Relaxed crystal structures

Ta5Ru6Sn (P2/m), relaxed in r2SCAN:
{"group": "P2/m", "cell": {"a": 4.529, "b": 6.096, "c": 7.063, "beta": 103.75}, "sites": [["Ta", "1a", 0, 0, 0], ["Ta", "2m", 0.3539, 0, 0.6575], ["Ta", "2n", 0.3529, 0.5, 0.6583], ["Ru", "2j", 0.5, 0.2452, 0], ["Ru", "4o", 0.1299, 0.2476, 0.3216], ["Sn", "1b", 0, 0.5, 0]]}

Ta3Ru4In2 (I4/mmm), relaxed in r2SCAN:
{"group": "I4/mmm", "cell": {"a": 3.101, "c": 32.156}, "sites": [["Ta", "2a", 0, 0, 0], ["Ta", "4e", 0, 0, 0.1026], ["Ru", "4e", 0, 0, 0.4487], ["Ru", "4e", 0, 0, 0.3523], ["In", "4e", 0, 0, 0.2078]]}

Ta3Ru4Cd2 (I4/mmm), relaxed in r2SCAN:
{"group": "I4/mmm", "cell": {"a": 3.166, "c": 29.653}, "sites": [["Ta", "2a", 0, 0, 0], ["Ta", "4e", 0, 0, 0.108], ["Ru", "4e", 0, 0, 0.4477], ["Ru", "4e", 0, 0, 0.3469], ["Cd", "4e", 0, 0, 0.2157]]}

Ta2Ru3Cd2 (I4/mmm), relaxed in r2SCAN:
{"group": "I4/mmm", "cell": {"a": 3.164, "c": 23.423}, "sites": [["Ru", "2a", 0, 0, 0], ["Ta", "4e", 0, 0, 0.4299], ["Ru", "4e", 0, 0, 0.1271], ["Cd", "4e", 0, 0, 0.2934]]}

Ta2Ru3Cd4 (I4/mmm), relaxed in r2SCAN:
{"group": "I4/mmm", "cell": {"a": 3.154, "c": 32.433}, "sites": [["Ru", "2a", 0, 0, 0], ["Ta", "4e", 0, 0, 0.4493], ["Ru", "4e", 0, 0, 0.0919], ["Cd", "4e", 0, 0, 0.3495], ["Cd", "4e", 0, 0, 0.2173]]}

Ta2Ru3Hg2 (I4/mmm), relaxed in r2SCAN:
{"group": "I4/mmm", "cell": {"a": 3.162, "c": 24.245}, "sites": [["Ru", "2a", 0, 0, 0], ["Ta", "4e", 0, 0, 0.4323], ["Ru", "4e", 0, 0, 0.1218], ["Hg", "4e", 0, 0, 0.2977]]}

Ta3Ru2Hg2 (I4/mmm), relaxed in r2SCAN:
{"group": "I4/mmm", "cell": {"a": 3.021, "c": 26.846}, "sites": [["Ta", "2a", 0, 0, 0], ["Ru", "4e", 0, 0, 0.4414], ["Ta", "4e", 0, 0, 0.1265], ["Hg", "4e", 0, 0, 0.2936]]}

Ta3Ru4Cu2 (I4/mmm), relaxed in r2SCAN:
{"group": "I4/mmm", "cell": {"a": 3.156, "c": 26.52}, "sites": [["Ta", "2a", 0, 0, 0], ["Ta", "4e", 0, 0, 0.1217], ["Ru", "4e", 0, 0, 0.4412], ["Ru", "4e", 0, 0, 0.328], ["Cu", "4e", 0, 0, 0.229]]}

Ta11Ru6Hg2 (I4/mmm), relaxed in r2SCAN:
{"group": "I4/mmm", "cell": {"a": 3.187, "c": 63.573}, "sites": [["Ta", "2a", 0, 0, 0], ["Ta", "4e", 0, 0, 0.4732], ["Ru", "4e", 0, 0, 0.0518], ["Ta", "4e", 0, 0, 0.4231], ["Ta", "4e", 0, 0, 0.1036], ["Ta", "4e", 0, 0, 0.3693], ["Ru", "4e", 0, 0, 0.1555], ["Ta", "4e", 0, 0, 0.3185], ["Ru", "4e", 0, 0, 0.2018], ["Hg", "4e", 0, 0, 0.2678]]}

Ta11Ru6Hg2 (I4/mmm), relaxed in PBEsol:
{"group": "I4/mmm", "cell": {"a": 3.176, "c": 62.643}, "sites": [["Ta", "2a", 0, 0, 0], ["Ta", "4e", 0, 0, 0.4732], ["Ru", "4e", 0, 0, 0.052], ["Ta", "4e", 0, 0, 0.4226], ["Ta", "4e", 0, 0, 0.1041], ["Ta", "4e", 0, 0, 0.3688], ["Ru", "4e", 0, 0, 0.1562], ["Ta", "4e", 0, 0, 0.3176], ["Ru", "4e", 0, 0, 0.203], ["Hg", "4e", 0, 0, 0.2669]]}

Ta2Ru3Zn2 (I4/mmm), relaxed in r2SCAN:
{"group": "I4/mmm", "cell": {"a": 3.146, "c": 20.992}, "sites": [["Ru", "2a", 0, 0, 0], ["Ta", "4e", 0, 0, 0.4213], ["Ru", "4e", 0, 0, 0.1444], ["Zn", "4e", 0, 0, 0.2805]]}

Ta11Ru6Hg2 (P4/nmm), relaxed in PBEsol:
{"group": "P4/nmm", "origin": 2, "cell": {"a": 3.17, "c": 63.452}, "sites": [["Ta", "2c", 0.25, 0.25, 0.0133], ["Ru", "2c", 0.25, 0.25, 0.9619], ["Ta", "2c", 0.25, 0.25, 0.0629], ["Ta", "2c", 0.25, 0.25, 0.9105], ["Ru", "2c", 0.25, 0.25, 0.1143], ["Ta", "2c", 0.25, 0.25, 0.8609], ["Ta", "2c", 0.25, 0.25, 0.1657], ["Ru", "2c", 0.25, 0.25, 0.8094], ["Ta", "2c", 0.25, 0.25, 0.2154], ["Ta", "2c", 0.25, 0.25, 0.7577], ["Ru", "2c", 0.25, 0.25, 0.2666], ["Ta", "2c", 0.25, 0.25, 0.7078], ["Ta", "2c", 0.25, 0.25, 0.3183], ["Ta", "2c", 0.25, 0.25, 0.6549], ["Ru", "2c", 0.25, 0.25, 0.3698], ["Ta", "2c", 0.25, 0.25, 0.6043], ["Ru", "2c", 0.25, 0.25, 0.416], ["Hg", "2c", 0.25, 0.25, 0.5537], ["Hg", "2c", 0.25, 0.25, 0.4823]]}

Ta11Ru6Hg2 (Cmmm), relaxed in r2SCAN:
{"group": "Cmmm", "cell": {"a": 3.181, "b": 64.092, "c": 3.189}, "sites": [["Ta", "2a", 0, 0, 0], ["Ta", "4j", 0, 0.4735, 0.5], ["Ru", "4i", 0, 0.0514, 0], ["Ta", "4j", 0, 0.4237, 0.5], ["Ta", "4i", 0, 0.1028, 0], ["Ta", "4j", 0, 0.3704, 0.5], ["Ru", "4i", 0, 0.1542, 0], ["Ta", "4j", 0, 0.3199, 0.5], ["Ru", "4i", 0, 0.2001, 0], ["Hg", "4j", 0, 0.2695, 0.5]]}
